Relaxed structures from a DFT study of these cases:
- the reaction Sr* + F* + C2H6(g) → Sr(C2H5)* + HF(g) at a top Sr atom (originally bonded to 7 F) on SrF2(111)
- the reaction Sr(C2H5)* + F* → Sr vacancy + SrF(C2H5)(g) at a top Sr atom (originally bonded to 7 F) on SrF2(111)
- the reaction Sr* + 2 F* → Sr vacancy + SrF2(g) at a top Sr atom (originally bonded to 7 F) on SrF2(111)
- the reaction Sr* + 2 F* + C2H6(g) → Sr vacancy + SrF(C2H5)(g) + HF(g) at a top Sr atom (originally bonded to 7 F) on SrF2(111)
- the etch reaction SrF2(s) + C2H6(g) → SrF(C2H5)(g) + HF(g) of bulk SrF2 (Fm-3m)
- the reaction Sr* + F* + Zn(C2H5)2(g) → Sr(C2H5)* + ZnF(C2H5)(g) at a top Sr atom (originally bonded to 7 F) on SrF2(111)
- the reaction Sr* + 2 F* + Zn(C2H5)2(g) → Sr vacancy + SrF(C2H5)(g) + ZnF(C2H5)(g) at a top Sr atom (originally bonded to 7 F) on SrF2(111)
- a top Sr atom (originally bonded to 7 F) carrying 1 C2H5 (the surface has 1 F fewer) on SrF2(111)

They can include metastable forms and reference structures, such as a clean host or a free molecule. Learned potentials proposed many of the starting structures, and made any amorphous part.

A slab (2 C, 53 F, 5 H and 27 Sr atoms), relaxed in r2SCAN+rVV10 with the first 18 atoms held:
87
Lattice="12.2258 0 0 6.1129 10.5879 0 0 0 27.5" pbc="T T F"
F 2.039 3.528 6.001
F 6.114 3.528 6.001
F 10.19 3.528 6
F 4.077 7.057 6.001
F 8.152 7.057 6.001
F 12.227 7.057 6.001
F 6.114 10.587 6.001
F 10.19 10.587 6
F 14.265 10.586 6.001
Sr 4.076 2.352 6.808
Sr 8.152 2.352 6.808
Sr 12.227 2.352 6.808
Sr 6.114 5.881 6.809
Sr 10.189 5.881 6.808
Sr 14.265 5.881 6.808
Sr 8.152 9.41 6.808
Sr 12.227 9.41 6.808
Sr 16.302 9.41 6.809
F 14.265 8.234 7.649
F 2.039 1.175 7.653
F 6.114 1.176 7.652
F 10.189 1.176 7.651
F 4.077 4.704 7.652
F 8.152 4.705 7.654
F 12.227 4.705 7.652
F 6.114 8.234 7.651
F 10.189 8.233 7.652
F 4.076 2.351 9.288
F 8.151 2.353 9.285
F 12.227 2.353 9.284
F 6.115 5.88 9.285
F 10.189 5.881 9.285
F 14.265 5.88 9.284
F 8.153 9.41 9.284
F 12.226 9.411 9.284
F 16.303 9.411 9.283
Sr 2.039 1.175 10.131
Sr 6.114 1.176 10.13
Sr 10.19 1.176 10.128
Sr 4.076 4.704 10.131
Sr 8.153 4.705 10.132
Sr 12.225 4.705 10.13
Sr 6.115 8.234 10.128
Sr 10.189 8.232 10.13
Sr 14.266 8.235 10.123
F 0.002 -0.001 10.972
F 8.152 -0.001 10.969
F 6.12 3.531 10.98
F 10.188 3.527 10.975
F 14.258 3.531 10.978
F 4.076 7.057 10.969
F 8.151 7.057 10.974
F 12.231 7.06 10.969
F 10.188 10.58 10.978
F 2.04 1.176 12.607
F 6.11 1.175 12.604
F 10.192 1.172 12.603
F 4.074 4.7 12.604
F 8.171 4.715 12.621
F 12.205 4.72 12.613
F 6.113 8.238 12.603
F 10.192 8.208 12.612
F 14.267 8.235 12.599
Sr 4.076 7.059 13.445
Sr 12.247 7.07 13.444
Sr 6.114 10.587 13.45
Sr 14.265 10.586 13.445
Sr 6.115 3.529 13.455
Sr 10.188 3.521 13.454
Sr 14.262 3.53 13.453
Sr 8.146 7.06 13.454
Sr 10.189 10.584 13.453
F 8.146 2.336 14.242
F 6.098 5.884 14.241
F 14.269 5.882 14.244
F 12.23 9.413 14.245
F 4.075 2.351 14.254
F 12.227 2.352 14.252
F 8.152 9.41 14.252
F 16.302 9.41 14.252
C 10.228 5.902 15.057
H 11.199 5.46 15.367
H 10.343 6.961 15.374
H 9.018 4.215 15.837
H 8.166 5.724 15.851
C 9.167 5.293 15.997
H 9.378 5.403 17.068

A slab (2 C, 53 F, 5 H and 27 Sr atoms), relaxed in r2SCAN+rVV10 with the first 18 atoms held:
87
Lattice="12.2258 0 0 6.1129 10.5879 0 0 0 27.5" pbc="T T F"
F 2.039 3.528 6.001
F 6.114 3.528 6.001
F 10.19 3.528 6
F 4.077 7.057 6.001
F 8.152 7.057 6.001
F 12.227 7.057 6.001
F 6.114 10.587 6.001
F 10.19 10.587 6
F 14.265 10.586 6.001
Sr 4.076 2.352 6.808
Sr 8.152 2.352 6.808
Sr 12.227 2.352 6.808
Sr 6.114 5.881 6.809
Sr 10.189 5.881 6.808
Sr 14.265 5.881 6.808
Sr 8.152 9.41 6.808
Sr 12.227 9.41 6.808
Sr 16.302 9.41 6.809
F 10.189 1.175 7.649
F 2.04 1.176 7.652
F 6.113 1.175 7.652
F 4.077 4.704 7.653
F 8.152 4.705 7.652
F 12.227 4.705 7.652
F 6.114 8.234 7.651
F 10.189 8.233 7.653
F 14.264 8.234 7.651
F 4.077 2.352 9.288
F 8.151 2.352 9.283
F 12.228 2.352 9.284
F 6.115 5.88 9.284
F 10.189 5.881 9.285
F 14.264 5.88 9.284
F 8.153 9.41 9.285
F 12.226 9.41 9.285
F 16.302 9.409 9.283
Sr 2.04 1.176 10.13
Sr 6.114 1.176 10.13
Sr 10.19 1.173 10.123
Sr 4.076 4.705 10.131
Sr 8.153 4.706 10.13
Sr 12.225 4.706 10.13
Sr 6.114 8.233 10.128
Sr 10.189 8.233 10.132
Sr 14.264 8.233 10.128
F 0.001 -0.001 10.969
F 6.12 3.533 10.978
F 10.189 3.523 10.969
F 14.259 3.533 10.978
F 4.076 7.056 10.972
F 8.151 7.059 10.974
F 12.227 7.059 10.975
F 10.189 10.58 10.979
F 14.264 10.587 10.969
F 2.041 1.179 12.603
F 6.112 1.179 12.603
F 10.189 1.172 12.599
F 4.077 4.704 12.607
F 8.176 4.716 12.613
F 12.203 4.715 12.613
F 6.11 8.233 12.603
F 10.189 8.212 12.62
F 14.268 8.233 12.603
Sr 10.189 3.504 13.445
Sr 6.113 10.586 13.445
Sr 14.266 10.586 13.445
Sr 6.117 3.53 13.453
Sr 14.262 3.53 13.453
Sr 4.076 7.058 13.45
Sr 8.146 7.062 13.454
Sr 12.232 7.062 13.454
Sr 10.189 10.586 13.455
F 8.15 2.347 14.245
F 12.228 2.347 14.245
F 8.141 9.423 14.241
F 12.238 9.423 14.242
F 4.077 2.353 14.254
F 6.114 5.881 14.252
F 14.265 5.88 14.252
F 16.302 9.411 14.252
C 10.189 5.837 15.058
H 9.321 5.216 15.368
H 11.049 5.209 15.375
H 9.329 7.725 15.842
H 11.062 7.712 15.855
C 10.19 7.059 16
H 10.18 6.819 17.07

A slab (2 C, 53 F, 5 H and 27 Sr atoms), relaxed in r2SCAN+rVV10 with the first 18 atoms held:
87
Lattice="12.2258 0 0 6.1129 10.5879 0 0 0 27.5" pbc="T T F"
F 2.039 3.528 6.001
F 6.114 3.528 6.001
F 10.19 3.528 6
F 4.077 7.057 6.001
F 8.152 7.057 6.001
F 12.227 7.057 6.001
F 6.114 10.587 6.001
F 10.19 10.587 6
F 14.265 10.586 6.001
Sr 4.076 2.352 6.808
Sr 8.152 2.352 6.808
Sr 12.227 2.352 6.808
Sr 6.114 5.881 6.809
Sr 10.189 5.881 6.808
Sr 14.265 5.881 6.808
Sr 8.152 9.41 6.808
Sr 12.227 9.41 6.808
Sr 16.302 9.41 6.809
F 10.19 1.175 7.649
F 6.114 8.234 7.649
F 2.04 1.176 7.652
F 6.113 1.176 7.652
F 4.077 4.703 7.652
F 8.152 4.705 7.654
F 12.226 4.705 7.654
F 10.19 8.233 7.654
F 14.264 8.233 7.651
F 4.077 2.352 9.29
F 8.151 2.352 9.284
F 12.229 2.353 9.284
F 6.114 5.88 9.284
F 10.19 5.881 9.285
F 14.265 5.879 9.284
F 8.153 9.411 9.284
F 12.225 9.411 9.284
F 16.3 9.409 9.281
Sr 2.039 1.176 10.13
Sr 6.115 1.176 10.131
Sr 10.19 1.172 10.123
Sr 4.077 4.704 10.131
Sr 8.155 4.707 10.131
Sr 12.225 4.708 10.133
Sr 6.112 8.235 10.123
Sr 10.191 8.231 10.132
Sr 14.262 8.232 10.129
F 0.002 0 10.968
F 6.128 3.535 10.981
F 10.19 3.522 10.967
F 14.255 3.534 10.98
F 4.075 7.057 10.969
F 8.147 7.061 10.966
F 12.227 7.057 10.974
F 10.189 10.576 10.98
F 14.264 10.586 10.97
F 2.041 1.177 12.602
F 6.111 1.181 12.601
F 10.191 1.165 12.598
F 4.081 4.698 12.601
F 8.196 4.73 12.626
F 12.19 4.723 12.627
F 6.106 8.241 12.597
F 10.187 8.194 12.624
F 14.263 8.234 12.605
Sr 10.193 3.497 13.445
Sr 4.074 7.058 13.445
Sr 8.127 7.076 13.444
Sr 6.113 10.586 13.447
Sr 14.263 10.584 13.446
Sr 2.04 3.528 13.451
Sr 6.121 3.532 13.455
Sr 12.236 7.063 13.471
Sr 10.19 10.587 13.452
F 8.151 2.343 14.238
F 12.233 2.345 14.245
F 6.107 5.884 14.237
F 14.282 5.872 14.235
F 8.148 9.419 14.243
F 12.227 9.427 14.239
F 4.079 2.353 14.251
F 16.302 9.41 14.251
C 10.142 5.863 15.243
H 9.995 4.83 15.622
H 9.215 6.33 15.633
H 12.239 5.971 15.944
H 11.399 7.526 15.98
C 11.265 6.444 16.133
H 11.099 6.332 17.211

A molecule (2 C, 1 F, 5 H and 1 Sr atoms), relaxed in r2SCAN+rVV10:
9
pbc="F F F"
Sr 0.167 2.01 0.154
F 0.794 2.707 2.036
C -0.956 -0.211 -0.047
C 0.433 -0.728 -0.451
H -1.292 -0.737 0.851
H -1.674 -0.45 -0.839
H 1.195 -0.541 0.328
H 0.811 -0.246 -1.373
H 0.522 -1.803 -0.658

A molecule (2 C, 1 F, 5 H and 1 Sr atoms), relaxed in r2SCAN+rVV10:
9
pbc="F F F"
Sr 1.99 -0.298 -0.143
F 3.215 1.393 0.106
C -0.298 -0.354 0.852
C -0.784 -0.049 -0.573
H -0.788 -1.265 1.214
H -0.607 0.455 1.521
H -0.539 -0.861 -1.283
H -0.327 0.87 -0.987
H -1.862 0.109 -0.707
